Relaxed structures from a DFT study of these cases:
- a 2-atom Rh cluster on TiN(111), with a full layer of O in the places of the next N
- a single Rh adatom on TiN(111), with a full layer of O in the places of the next N
- a 3-atom Rh cluster on TiN(111), with a full layer of O in the places of the next N
- a 4-atom Rh cluster on TiN(111), with a full layer of O in the places of the next N
- a 5-atom Rh cluster on TiN(111), with a full layer of O in the places of the next N
- a 6-atom Rh cluster on TiN(111), with a full layer of O in the places of the next N

They can include metastable forms and reference structures, such as a clean host or a free molecule. Learned potentials proposed many of the starting structures, and made any amorphous part.

A slab (N36O24RhTi48), relaxed in r2SCAN+rVV10 with the first 48 atoms held:
109
Lattice="10.3475 0 0 -5.1737 8.9612 0 0 0 27.7" pbc="T T F"
O 1.725 0 2
O 6.898 0 2
O -0.862 1.494 2
O 4.311 1.494 2
O 1.725 2.987 2
O 6.898 2.987 2
O -0.862 4.481 2
O 4.311 4.481 2
O -3.449 5.974 2
O 1.725 5.974 2
O -0.862 7.468 2
O 4.311 7.468 2
Ti 3.449 0 2.95
Ti 8.623 0 2.95
Ti 0.862 1.494 2.95
Ti 6.036 1.494 2.95
Ti -1.725 2.987 2.95
Ti 3.449 2.987 2.95
Ti 0.862 4.481 2.95
Ti 6.036 4.481 2.95
Ti -1.725 5.974 2.95
Ti 3.449 5.974 2.95
Ti -4.312 7.468 2.95
Ti 0.862 7.468 2.95
N 0 0 4.17
N 5.174 0 4.17
N 2.587 1.494 4.17
N 7.761 1.494 4.17
N 0 2.987 4.17
N 5.174 2.987 4.17
N -2.587 4.481 4.17
N 2.587 4.481 4.17
N 0 5.974 4.17
N 5.174 5.974 4.17
N -2.587 7.468 4.17
N 2.587 7.468 4.17
Ti 1.725 0 5.389
Ti 6.898 0 5.389
Ti -0.862 1.494 5.389
Ti 4.311 1.494 5.389
Ti 1.725 2.987 5.389
Ti 6.898 2.987 5.389
Ti -0.862 4.481 5.389
Ti 4.311 4.481 5.389
Ti -3.449 5.974 5.389
Ti 1.725 5.974 5.389
Ti -0.862 7.468 5.389
Ti 4.311 7.468 5.389
N 0.867 1.486 6.601
N 6.041 1.502 6.601
N -1.725 2.988 6.608
N 3.454 2.995 6.601
N 0.853 4.481 6.601
N 6.04 4.488 6.613
N -1.732 5.974 6.614
N 3.45 5.974 6.608
N -4.307 7.461 6.614
N 0.853 7.468 6.601
N -1.725 8.96 6.607
N 3.454 8.954 6.6
Ti -0.001 0.002 7.808
Ti 5.18 0.016 7.79
Ti 2.597 1.507 7.79
Ti 7.77 1.479 7.791
Ti 0.009 2.973 7.789
Ti 5.174 2.987 7.809
Ti -2.584 4.475 7.829
Ti 2.57 4.482 7.791
Ti 0.002 5.974 7.808
Ti 5.168 5.974 7.829
Ti -2.583 7.475 7.831
Ti 2.571 7.468 7.79
N 6.899 0.001 9.039
N -0.855 1.481 9.038
N 4.319 1.507 9.038
N 1.725 2.988 9.038
N 1.71 5.974 9.038
N 6.896 2.998 9.059
N -0.868 4.488 9.059
N 4.321 4.484 9.059
N -3.449 5.974 9.091
N -0.869 7.462 9.059
N 4.321 7.466 9.059
N -3.451 8.952 9.059
Ti 3.487 0.065 10.268
Ti 0.887 1.474 10.274
Ti 6.062 1.517 10.277
Ti -1.688 2.926 10.26
Ti 3.457 3.019 10.276
Ti 0.831 4.473 10.284
Ti 3.378 5.975 10.262
Ti 0.833 7.48 10.272
Ti 3.457 8.93 10.283
Ti 6.054 4.512 10.402
Ti -1.759 5.976 10.402
Ti -4.293 7.439 10.4
O -0.005 0.009 11.229
O 5.193 0.019 11.209
O 2.593 1.521 11.208
O 7.768 1.467 11.209
O 0.021 2.97 11.208
O 5.169 2.98 11.229
O 2.56 4.473 11.208
O 0.011 5.974 11.229
O 2.562 7.477 11.209
O -2.492 4.315 11.296
O 4.983 5.973 11.297
O -2.491 7.635 11.297
Rh -3.447 5.978 12.225

A slab (N36O24RhTi48), relaxed in r2SCAN+rVV10 with the first 48 atoms held:
109
Lattice="10.3475 0 0 -5.1737 8.9612 0 0 0 27.7" pbc="T T F"
O 1.725 0 2
O 6.898 0 2
O -0.862 1.494 2
O 4.311 1.494 2
O 1.725 2.987 2
O 6.898 2.987 2
O -0.862 4.481 2
O 4.311 4.481 2
O -3.449 5.974 2
O 1.725 5.974 2
O -0.862 7.468 2
O 4.311 7.468 2
Ti 3.449 0 2.95
Ti 8.623 0 2.95
Ti 0.862 1.494 2.95
Ti 6.036 1.494 2.95
Ti -1.725 2.987 2.95
Ti 3.449 2.987 2.95
Ti 0.862 4.481 2.95
Ti 6.036 4.481 2.95
Ti -1.725 5.974 2.95
Ti 3.449 5.974 2.95
Ti -4.312 7.468 2.95
Ti 0.862 7.468 2.95
N 0 0 4.17
N 5.174 0 4.17
N 2.587 1.494 4.17
N 7.761 1.494 4.17
N 0 2.987 4.17
N 5.174 2.987 4.17
N -2.587 4.481 4.17
N 2.587 4.481 4.17
N 0 5.974 4.17
N 5.174 5.974 4.17
N -2.587 7.468 4.17
N 2.587 7.468 4.17
Ti 1.725 0 5.389
Ti 6.898 0 5.389
Ti -0.862 1.494 5.389
Ti 4.311 1.494 5.389
Ti 1.725 2.987 5.389
Ti 6.898 2.987 5.389
Ti -0.862 4.481 5.389
Ti 4.311 4.481 5.389
Ti -3.449 5.974 5.389
Ti 1.725 5.974 5.389
Ti -0.862 7.468 5.389
Ti 4.311 7.468 5.389
N 0.867 1.502 6.601
N 6.04 1.486 6.601
N -1.721 2.994 6.603
N 3.448 2.989 6.607
N 0.865 4.489 6.613
N 6.027 4.481 6.601
N -1.722 5.975 6.608
N 3.441 5.976 6.613
N 0.866 7.461 6.615
N 6.028 7.468 6.603
N -1.72 8.954 6.601
N 3.448 8.96 6.608
Ti 0.007 0.017 7.79
Ti 5.171 0.004 7.807
Ti 2.594 1.482 7.789
Ti 7.768 1.507 7.791
Ti 0.002 2.987 7.807
Ti 5.18 2.975 7.788
Ti 2.589 4.476 7.825
Ti 7.742 4.482 7.791
Ti -0.006 5.973 7.836
Ti 5.173 5.972 7.807
Ti -2.602 7.468 7.792
Ti 2.59 7.472 7.836
N 1.724 0.003 9.038
N -0.855 1.507 9.039
N 4.318 1.483 9.033
N 6.896 2.99 9.038
N 6.883 5.975 9.039
N 1.721 2.997 9.055
N -0.856 4.483 9.056
N 4.305 4.489 9.055
N 1.724 5.975 9.092
N -0.852 7.465 9.068
N 4.306 7.463 9.056
N 1.722 8.951 9.068
Ti 8.65 0.065 10.271
Ti 0.886 1.518 10.284
Ti 6.061 1.477 10.277
Ti 3.482 2.931 10.262
Ti -1.716 3.026 10.275
Ti 6.004 4.473 10.284
Ti -1.794 5.984 10.271
Ti 5.999 7.481 10.275
Ti -1.721 8.932 10.277
Ti 0.881 4.524 10.402
Ti 3.403 5.981 10.402
Ti 0.865 7.464 10.385
O 0.03 0.026 11.207
O 5.156 0.031 11.232
O 2.59 1.478 11.209
O 7.767 1.524 11.211
O 0 2.985 11.228
O 5.186 2.976 11.209
O 7.723 4.468 11.207
O 5.176 5.973 11.228
O -2.616 7.478 11.211
O 2.672 4.334 11.268
O -0.218 5.909 11.322
O 2.753 7.624 11.322
Rh 1.624 6.149 12.226

A slab (N36O24RhTi48), relaxed in RPBE with the first 48 atoms held:
109
Lattice="10.3475 0 0 -5.1737 8.9612 0 0 0 27.7" pbc="T T F"
O 1.725 0 2
O 6.898 0 2
O -0.862 1.494 2
O 4.311 1.494 2
O 1.725 2.987 2
O 6.898 2.987 2
O -0.862 4.481 2
O 4.311 4.481 2
O -3.449 5.974 2
O 1.725 5.974 2
O -0.862 7.468 2
O 4.311 7.468 2
Ti 3.449 0 2.95
Ti 8.623 0 2.95
Ti 0.862 1.494 2.95
Ti 6.036 1.494 2.95
Ti -1.725 2.987 2.95
Ti 3.449 2.987 2.95
Ti 0.862 4.481 2.95
Ti 6.036 4.481 2.95
Ti -1.725 5.974 2.95
Ti 3.449 5.974 2.95
Ti -4.312 7.468 2.95
Ti 0.862 7.468 2.95
N 0 0 4.17
N 5.174 0 4.17
N 2.587 1.494 4.17
N 7.761 1.494 4.17
N 0 2.987 4.17
N 5.174 2.987 4.17
N -2.587 4.481 4.17
N 2.587 4.481 4.17
N 0 5.974 4.17
N 5.174 5.974 4.17
N -2.587 7.468 4.17
N 2.587 7.468 4.17
Ti 1.725 0 5.389
Ti 6.898 0 5.389
Ti -0.862 1.494 5.389
Ti 4.311 1.494 5.389
Ti 1.725 2.987 5.389
Ti 6.898 2.987 5.389
Ti -0.862 4.481 5.389
Ti 4.311 4.481 5.389
Ti -3.449 5.974 5.389
Ti 1.725 5.974 5.389
Ti -0.862 7.468 5.389
Ti 4.311 7.468 5.389
N 0.867 1.486 6.634
N 6.04 1.501 6.634
N -1.726 2.989 6.641
N 3.453 2.994 6.634
N 0.854 4.481 6.633
N 6.04 4.488 6.647
N -1.733 5.974 6.647
N 3.451 5.974 6.641
N -4.307 7.46 6.647
N 0.854 7.468 6.634
N -1.726 8.959 6.64
N 3.453 8.954 6.633
Ti 5.18 0.015 7.846
Ti 2.596 1.506 7.846
Ti 7.77 1.479 7.847
Ti 0.008 2.973 7.846
Ti 2.57 4.482 7.847
Ti 2.57 7.467 7.846
Ti -0.001 0.002 7.864
Ti 5.173 2.986 7.865
Ti -2.585 4.476 7.888
Ti 0.001 5.974 7.864
Ti 5.168 5.974 7.888
Ti -2.584 7.473 7.889
N 6.899 0 9.112
N -0.856 1.482 9.112
N 4.318 1.506 9.112
N 1.724 2.987 9.111
N 6.895 2.999 9.135
N -0.87 4.49 9.135
N 4.323 4.484 9.135
N 1.711 5.974 9.112
N -0.871 7.459 9.135
N 4.323 7.466 9.135
N -3.453 8.95 9.135
N -3.449 5.974 9.179
Ti 3.485 0.062 10.358
Ti 0.887 1.474 10.368
Ti 6.061 1.515 10.37
Ti -1.69 2.928 10.352
Ti 3.455 3.019 10.369
Ti 0.831 4.471 10.375
Ti 3.38 5.974 10.354
Ti 0.833 7.48 10.366
Ti 3.455 8.929 10.375
Ti 6.053 4.51 10.503
Ti -1.758 5.975 10.502
Ti -4.295 7.439 10.501
O 5.194 0.018 11.335
O 2.592 1.521 11.335
O 7.766 1.466 11.335
O 0.021 2.97 11.335
O 2.56 4.471 11.335
O 2.562 7.478 11.335
O -0.006 0.01 11.36
O 5.168 2.978 11.359
O -2.49 4.311 11.432
O 0.011 5.974 11.36
O 4.978 5.973 11.432
O -2.489 7.638 11.433
Rh -3.448 5.977 12.407

A slab (N36O24RhTi48), relaxed in PBEsol with the first 48 atoms held:
109
Lattice="10.3475 0 0 -5.1737 8.9612 0 0 0 27.7" pbc="T T F"
O 1.725 0 2
O 6.898 0 2
O -0.862 1.494 2
O 4.311 1.494 2
O 1.725 2.987 2
O 6.898 2.987 2
O -0.862 4.481 2
O 4.311 4.481 2
O -3.449 5.974 2
O 1.725 5.974 2
O -0.862 7.468 2
O 4.311 7.468 2
Ti 3.449 0 2.95
Ti 8.623 0 2.95
Ti 0.862 1.494 2.95
Ti 6.036 1.494 2.95
Ti -1.725 2.987 2.95
Ti 3.449 2.987 2.95
Ti 0.862 4.481 2.95
Ti 6.036 4.481 2.95
Ti -1.725 5.974 2.95
Ti 3.449 5.974 2.95
Ti -4.312 7.468 2.95
Ti 0.862 7.468 2.95
N 0 0 4.17
N 5.174 0 4.17
N 2.587 1.494 4.17
N 7.761 1.494 4.17
N 0 2.987 4.17
N 5.174 2.987 4.17
N -2.587 4.481 4.17
N 2.587 4.481 4.17
N 0 5.974 4.17
N 5.174 5.974 4.17
N -2.587 7.468 4.17
N 2.587 7.468 4.17
Ti 1.725 0 5.389
Ti 6.898 0 5.389
Ti -0.862 1.494 5.389
Ti 4.311 1.494 5.389
Ti 1.725 2.987 5.389
Ti 6.898 2.987 5.389
Ti -0.862 4.481 5.389
Ti 4.311 4.481 5.389
Ti -3.449 5.974 5.389
Ti 1.725 5.974 5.389
Ti -0.862 7.468 5.389
Ti 4.311 7.468 5.389
N 0.866 1.487 6.588
N 6.039 1.5 6.588
N -1.726 2.989 6.594
N 3.453 2.994 6.588
N 0.855 4.481 6.588
N 6.039 4.486 6.598
N -1.731 5.974 6.598
N 3.451 5.974 6.594
N -4.308 7.462 6.598
N 0.855 7.468 6.588
N -1.726 8.959 6.594
N 3.453 8.955 6.588
Ti -0.002 0.002 7.783
Ti 5.18 0.012 7.77
Ti 2.594 1.505 7.77
Ti 7.768 1.481 7.771
Ti 0.007 2.975 7.77
Ti 5.173 2.985 7.783
Ti -2.586 4.478 7.805
Ti 2.573 4.481 7.771
Ti 0.003 5.974 7.783
Ti 5.17 5.974 7.805
Ti -2.585 7.471 7.805
Ti 2.573 7.468 7.77
N 6.898 0 9.005
N -0.857 1.485 9.007
N 4.316 1.502 9.007
N 1.724 2.987 9.005
N 6.894 2.997 9.026
N -0.869 4.489 9.026
N 4.322 4.482 9.026
N -3.449 5.974 9.044
N 1.715 5.974 9.007
N -0.869 7.459 9.026
N 4.322 7.466 9.026
N -3.453 8.951 9.026
Ti 3.479 0.052 10.229
Ti 0.883 1.476 10.234
Ti 6.057 1.511 10.235
Ti -1.695 2.936 10.227
Ti 3.454 3.014 10.235
Ti 0.836 4.471 10.238
Ti 3.39 5.974 10.228
Ti 0.837 7.478 10.234
Ti 3.454 8.934 10.237
Ti 6.046 4.497 10.335
Ti -1.744 5.974 10.335
Ti -4.302 7.451 10.335
O -0.007 0.012 11.187
O 5.193 0.015 11.167
O 2.59 1.518 11.167
O 7.764 1.469 11.167
O 0.019 2.973 11.167
O 5.167 2.975 11.187
O 2.564 4.471 11.167
O 0.014 5.974 11.187
O 2.565 7.477 11.167
O -2.495 4.32 11.271
O 4.988 5.974 11.271
O -2.494 7.629 11.271
Rh -3.449 5.975 12.129

A slab (N36O24Rh2Ti48, net moment 2.8 μB), relaxed in r2SCAN+rVV10 with the first 48 atoms held:
110
Lattice="10.3475 0 0 -5.1737 8.9612 0 0 0 27.7" pbc="T T F"
O 1.725 0 2
O 6.898 0 2
O -0.862 1.494 2
O 4.311 1.494 2
O 1.725 2.987 2
O 6.898 2.987 2
O -0.862 4.481 2
O 4.311 4.481 2
O -3.449 5.974 2
O 1.725 5.974 2
O -0.862 7.468 2
O 4.311 7.468 2
Ti 3.449 0 2.95
Ti 8.623 0 2.95
Ti 0.862 1.494 2.95
Ti 6.036 1.494 2.95
Ti -1.725 2.987 2.95
Ti 3.449 2.987 2.95
Ti 0.862 4.481 2.95
Ti 6.036 4.481 2.95
Ti -1.725 5.974 2.95
Ti 3.449 5.974 2.95
Ti -4.312 7.468 2.95
Ti 0.862 7.468 2.95
N 0 0 4.17
N 5.174 0 4.17
N 2.587 1.494 4.17
N 7.761 1.494 4.17
N 0 2.987 4.17
N 5.174 2.987 4.17
N -2.587 4.481 4.17
N 2.587 4.481 4.17
N 0 5.974 4.17
N 5.174 5.974 4.17
N -2.587 7.468 4.17
N 2.587 7.468 4.17
Ti 1.725 0 5.389
Ti 6.898 0 5.389
Ti -0.862 1.494 5.389
Ti 4.311 1.494 5.389
Ti 1.725 2.987 5.389
Ti 6.898 2.987 5.389
Ti -0.862 4.481 5.389
Ti 4.311 4.481 5.389
Ti -3.449 5.974 5.389
Ti 1.725 5.974 5.389
Ti -0.862 7.468 5.389
Ti 4.311 7.468 5.389
N 0.859 1.492 6.609
N 6.035 1.489 6.607
N 3.446 2.985 6.605
N 8.62 2.986 6.605
N 0.857 4.482 6.608
N 6.033 4.48 6.609
N -1.725 5.977 6.609
N 3.448 5.974 6.609
N -4.309 7.468 6.608
N 0.864 7.468 6.607
N -1.723 8.958 6.609
N 3.45 8.959 6.608
Ti 2.586 1.489 7.814
Ti 7.761 1.494 7.824
Ti -0.007 2.986 7.813
Ti 5.166 2.981 7.803
Ti -2.588 4.481 7.808
Ti 2.579 4.471 7.809
Ti -0.004 5.982 7.825
Ti 5.172 5.977 7.816
Ti -2.588 7.467 7.828
Ti 2.586 7.466 7.825
Ti 5.172 8.95 7.83
Ti 0 8.951 7.831
N 6.902 2.981 9.05
N 4.307 4.473 9.046
N -0.865 1.506 9.051
N 4.311 1.499 9.057
N 1.732 2.999 9.051
N -0.864 4.482 9.059
N -3.451 5.978 9.062
N 1.725 5.974 9.061
N -0.861 7.465 9.067
N 4.315 7.465 9.068
N -3.451 8.956 9.062
N 1.721 8.959 9.062
Ti 0.87 1.529 10.248
Ti 3.458 0 10.269
Ti 8.606 0.023 10.26
Ti 6.035 1.484 10.295
Ti -1.709 2.989 10.316
Ti 3.449 2.977 10.321
Ti 6.07 4.438 10.268
Ti 0.875 4.495 10.297
Ti -1.709 5.98 10.292
Ti 3.45 5.977 10.254
Ti 0.852 7.478 10.306
Ti 6.034 7.468 10.279
O 5.174 0.005 11.242
O 2.583 1.498 11.238
O 7.753 1.514 11.233
O -0.002 3.004 11.23
O 5.167 2.982 11.229
O 2.586 4.468 11.243
O 7.76 4.472 11.233
O 0.008 5.97 11.244
O -0.029 0.104 11.268
O 5.207 5.864 11.254
O -2.563 7.465 11.325
O 2.567 7.49 11.313
Rh 4.038 6.701 12.746
Rh -4.146 8.063 12.764

A slab (N36O24Rh2Ti48, net moment 1.8 μB), relaxed in r2SCAN+rVV10 with the first 48 atoms held:
110
Lattice="10.3475 0 0 -5.1737 8.9612 0 0 0 27.7" pbc="T T F"
O 1.725 0 2
O 6.898 0 2
O -0.862 1.494 2
O 4.311 1.494 2
O 1.725 2.987 2
O 6.898 2.987 2
O -0.862 4.481 2
O 4.311 4.481 2
O -3.449 5.974 2
O 1.725 5.974 2
O -0.862 7.468 2
O 4.311 7.468 2
Ti 3.449 0 2.95
Ti 8.623 0 2.95
Ti 0.862 1.494 2.95
Ti 6.036 1.494 2.95
Ti -1.725 2.987 2.95
Ti 3.449 2.987 2.95
Ti 0.862 4.481 2.95
Ti 6.036 4.481 2.95
Ti -1.725 5.974 2.95
Ti 3.449 5.974 2.95
Ti -4.312 7.468 2.95
Ti 0.862 7.468 2.95
N 0 0 4.17
N 5.174 0 4.17
N 2.587 1.494 4.17
N 7.761 1.494 4.17
N 0 2.987 4.17
N 5.174 2.987 4.17
N -2.587 4.481 4.17
N 2.587 4.481 4.17
N 0 5.974 4.17
N 5.174 5.974 4.17
N -2.587 7.468 4.17
N 2.587 7.468 4.17
Ti 1.725 0 5.389
Ti 6.898 0 5.389
Ti -0.862 1.494 5.389
Ti 4.311 1.494 5.389
Ti 1.725 2.987 5.389
Ti 6.898 2.987 5.389
Ti -0.862 4.481 5.389
Ti 4.311 4.481 5.389
Ti -3.449 5.974 5.389
Ti 1.725 5.974 5.389
Ti -0.862 7.468 5.389
Ti 4.311 7.468 5.389
N 3.447 0.003 6.607
N 8.63 0.003 6.602
N 0.865 1.5 6.615
N 6.03 1.489 6.597
N -1.719 2.986 6.608
N 3.443 2.986 6.615
N 0.865 4.474 6.614
N 6.032 4.483 6.599
N -1.717 5.971 6.601
N 3.451 5.972 6.61
N -4.308 7.476 6.606
N 0.867 7.46 6.604
Ti -0.001 0.006 7.827
Ti 2.584 1.486 7.833
Ti 7.749 1.489 7.786
Ti 0.006 2.988 7.849
Ti 5.19 2.985 7.8
Ti -2.589 4.486 7.792
Ti 2.589 4.482 7.827
Ti 0.003 5.971 7.821
Ti 5.184 5.983 7.802
Ti -2.571 7.457 7.799
Ti 2.6 7.477 7.793
Ti 0.004 8.948 7.799
N 6.904 -0.001 9.04
N 6.863 2.988 9.021
N 6.893 5.977 9.039
N -0.852 7.458 9.04
N 4.317 7.481 9.046
N 1.726 0.019 9.072
N -0.852 1.493 9.061
N 4.314 1.494 9.05
N 1.72 2.981 9.113
N -0.841 4.482 9.066
N 4.313 4.478 9.052
N 1.721 5.956 9.073
Ti 8.517 2.977 10.194
Ti -1.742 5.956 10.239
Ti 8.636 0.039 10.288
Ti 6.01 1.482 10.292
Ti 3.464 2.989 10.306
Ti 6.015 4.501 10.3
Ti 3.484 6.053 10.27
Ti -4.283 7.497 10.277
Ti 0.887 7.461 10.272
Ti -1.69 8.896 10.267
Ti 0.873 4.442 10.398
Ti 0.911 1.545 10.456
O 0.007 0.008 11.247
O 7.725 1.481 11.212
O 5.208 2.986 11.227
O 7.733 4.486 11.221
O 5.193 5.99 11.219
O -2.577 7.447 11.223
O 2.601 7.493 11.224
O 0.025 8.951 11.218
O 2.704 1.324 11.325
O -0.257 2.923 11.296
O 2.684 4.624 11.28
O -0.018 6.037 11.304
Rh 2.038 2.996 12.342
Rh -0.055 4.434 12.735

A slab (N36O24Rh2Ti48, net moment 4.8 μB), relaxed in r2SCAN+rVV10 with the first 48 atoms held:
110
Lattice="10.3475 0 0 -5.1737 8.9612 0 0 0 27.7" pbc="T T F"
O 1.725 0 2
O 6.898 0 2
O -0.862 1.494 2
O 4.311 1.494 2
O 1.725 2.987 2
O 6.898 2.987 2
O -0.862 4.481 2
O 4.311 4.481 2
O -3.449 5.974 2
O 1.725 5.974 2
O -0.862 7.468 2
O 4.311 7.468 2
Ti 3.449 0 2.95
Ti 8.623 0 2.95
Ti 0.862 1.494 2.95
Ti 6.036 1.494 2.95
Ti -1.725 2.987 2.95
Ti 3.449 2.987 2.95
Ti 0.862 4.481 2.95
Ti 6.036 4.481 2.95
Ti -1.725 5.974 2.95
Ti 3.449 5.974 2.95
Ti -4.312 7.468 2.95
Ti 0.862 7.468 2.95
N 0 0 4.17
N 5.174 0 4.17
N 2.587 1.494 4.17
N 7.761 1.494 4.17
N 0 2.987 4.17
N 5.174 2.987 4.17
N -2.587 4.481 4.17
N 2.587 4.481 4.17
N 0 5.974 4.17
N 5.174 5.974 4.17
N -2.587 7.468 4.17
N 2.587 7.468 4.17
Ti 1.725 0 5.389
Ti 6.898 0 5.389
Ti -0.862 1.494 5.389
Ti 4.311 1.494 5.389
Ti 1.725 2.987 5.389
Ti 6.898 2.987 5.389
Ti -0.862 4.481 5.389
Ti 4.311 4.481 5.389
Ti -3.449 5.974 5.389
Ti 1.725 5.974 5.389
Ti -0.862 7.468 5.389
Ti 4.311 7.468 5.389
N 8.622 0.003 6.609
N 0.861 1.496 6.609
N 6.034 1.491 6.609
N -1.725 2.988 6.607
N 3.448 2.984 6.609
N 0.865 4.481 6.609
N 6.035 4.479 6.605
N -1.723 5.974 6.605
N 3.45 5.974 6.607
N -4.312 7.469 6.605
N 0.865 7.467 6.609
N -1.725 8.96 6.607
Ti 2.583 1.488 7.819
Ti 7.757 1.498 7.819
Ti -0.003 2.992 7.819
Ti 5.175 2.989 7.818
Ti -2.588 4.484 7.815
Ti 2.593 4.481 7.819
Ti -0.003 5.974 7.818
Ti 5.176 5.973 7.816
Ti -2.588 7.464 7.815
Ti 2.593 7.467 7.819
Ti -5.172 8.959 7.817
Ti -0.003 8.956 7.819
N -3.449 5.974 9.049
N 1.728 0.008 9.056
N 6.898 0.001 9.063
N -0.863 1.496 9.063
N 4.311 1.492 9.063
N 1.724 2.987 9.063
N 6.901 2.98 9.057
N -0.857 4.475 9.056
N 4.304 4.48 9.057
N 1.727 5.975 9.063
N -0.857 7.475 9.056
N 4.303 7.47 9.056
Ti 6.025 4.463 10.233
Ti -1.701 5.975 10.233
Ti -4.322 7.489 10.231
Ti 8.624 0.006 10.304
Ti 0.858 1.498 10.308
Ti 6.032 1.493 10.309
Ti -1.728 2.995 10.299
Ti 3.45 2.984 10.304
Ti 0.867 4.485 10.305
Ti 3.457 5.976 10.301
Ti 0.867 7.466 10.305
Ti -1.728 8.956 10.3
O -0.001 0.004 11.232
O 2.583 1.492 11.234
O 7.757 1.496 11.234
O 0.001 2.991 11.235
O 5.173 2.984 11.233
O 2.59 4.48 11.234
O 0.003 5.975 11.233
O 2.591 7.471 11.234
O 0.001 8.958 11.234
O -2.589 4.488 11.281
O 5.181 5.976 11.282
O -2.592 7.46 11.284
Rh 6.897 5.973 12.758
Rh 6.828 5.754 15.091

A slab (N36O24Rh2Ti48, net moment 4.4 μB), relaxed in r2SCAN+rVV10 with the first 48 atoms held:
110
Lattice="10.3475 0 0 -5.1737 8.9612 0 0 0 27.7" pbc="T T F"
O 1.725 0 2
O 6.898 0 2
O -0.862 1.494 2
O 4.311 1.494 2
O 1.725 2.987 2
O 6.898 2.987 2
O -0.862 4.481 2
O 4.311 4.481 2
O -3.449 5.974 2
O 1.725 5.974 2
O -0.862 7.468 2
O 4.311 7.468 2
Ti 3.449 0 2.95
Ti 8.623 0 2.95
Ti 0.862 1.494 2.95
Ti 6.036 1.494 2.95
Ti -1.725 2.987 2.95
Ti 3.449 2.987 2.95
Ti 0.862 4.481 2.95
Ti 6.036 4.481 2.95
Ti -1.725 5.974 2.95
Ti 3.449 5.974 2.95
Ti -4.312 7.468 2.95
Ti 0.862 7.468 2.95
N 0 0 4.17
N 5.174 0 4.17
N 2.587 1.494 4.17
N 7.761 1.494 4.17
N 0 2.987 4.17
N 5.174 2.987 4.17
N -2.587 4.481 4.17
N 2.587 4.481 4.17
N 0 5.974 4.17
N 5.174 5.974 4.17
N -2.587 7.468 4.17
N 2.587 7.468 4.17
Ti 1.725 0 5.389
Ti 6.898 0 5.389
Ti -0.862 1.494 5.389
Ti 4.311 1.494 5.389
Ti 1.725 2.987 5.389
Ti 6.898 2.987 5.389
Ti -0.862 4.481 5.389
Ti 4.311 4.481 5.389
Ti -3.449 5.974 5.389
Ti 1.725 5.974 5.389
Ti -0.862 7.468 5.389
Ti 4.311 7.468 5.389
N 3.45 0.003 6.605
N 8.623 0 6.613
N 0.862 1.495 6.612
N 6.036 1.493 6.612
N -1.724 2.985 6.605
N 3.449 2.987 6.613
N 0.864 4.479 6.605
N 6.034 4.48 6.605
N -1.725 5.974 6.601
N 3.45 5.974 6.612
N 0.864 7.47 6.605
N 6.034 7.469 6.605
Ti 2.591 1.487 7.824
Ti 7.765 1.5 7.824
Ti -0.002 2.992 7.824
Ti 5.178 2.995 7.823
Ti 2.579 4.481 7.824
Ti 7.759 4.478 7.803
Ti 0.003 5.974 7.802
Ti 5.179 5.974 7.824
Ti -2.588 7.471 7.802
Ti 2.579 7.469 7.823
Ti -5.17 8.955 7.823
Ti -0.002 8.958 7.824
N -0.852 4.465 9.034
N 6.879 5.975 9.034
N -0.852 7.485 9.034
N 6.9 0.003 9.066
N -0.86 1.492 9.066
N 4.314 1.496 9.066
N 1.726 2.986 9.066
N 6.901 2.991 9.066
N 4.309 4.482 9.066
N 1.721 5.975 9.066
N 4.309 7.468 9.066
N -3.446 8.958 9.066
Ti -1.724 5.975 10.124
Ti 3.437 0.002 10.303
Ti 8.624 0.003 10.307
Ti 0.851 1.517 10.305
Ti 6.025 1.475 10.303
Ti 3.45 2.989 10.304
Ti 8.61 2.991 10.301
Ti 0.869 4.495 10.303
Ti 6.045 4.471 10.303
Ti 3.474 5.976 10.305
Ti -4.302 7.481 10.301
Ti 0.87 7.459 10.301
O 0.003 0 11.234
O 2.586 1.492 11.234
O 7.761 1.497 11.234
O -0.008 3.002 11.239
O 5.177 2.989 11.234
O 2.585 4.484 11.234
O 5.191 5.975 11.239
O 2.586 7.467 11.234
O -0.008 8.948 11.239
O -2.571 4.509 11.282
O -0.032 5.976 11.285
O -2.569 7.442 11.284
Rh -1.716 5.987 12.829
Rh -1.835 5.848 15.177
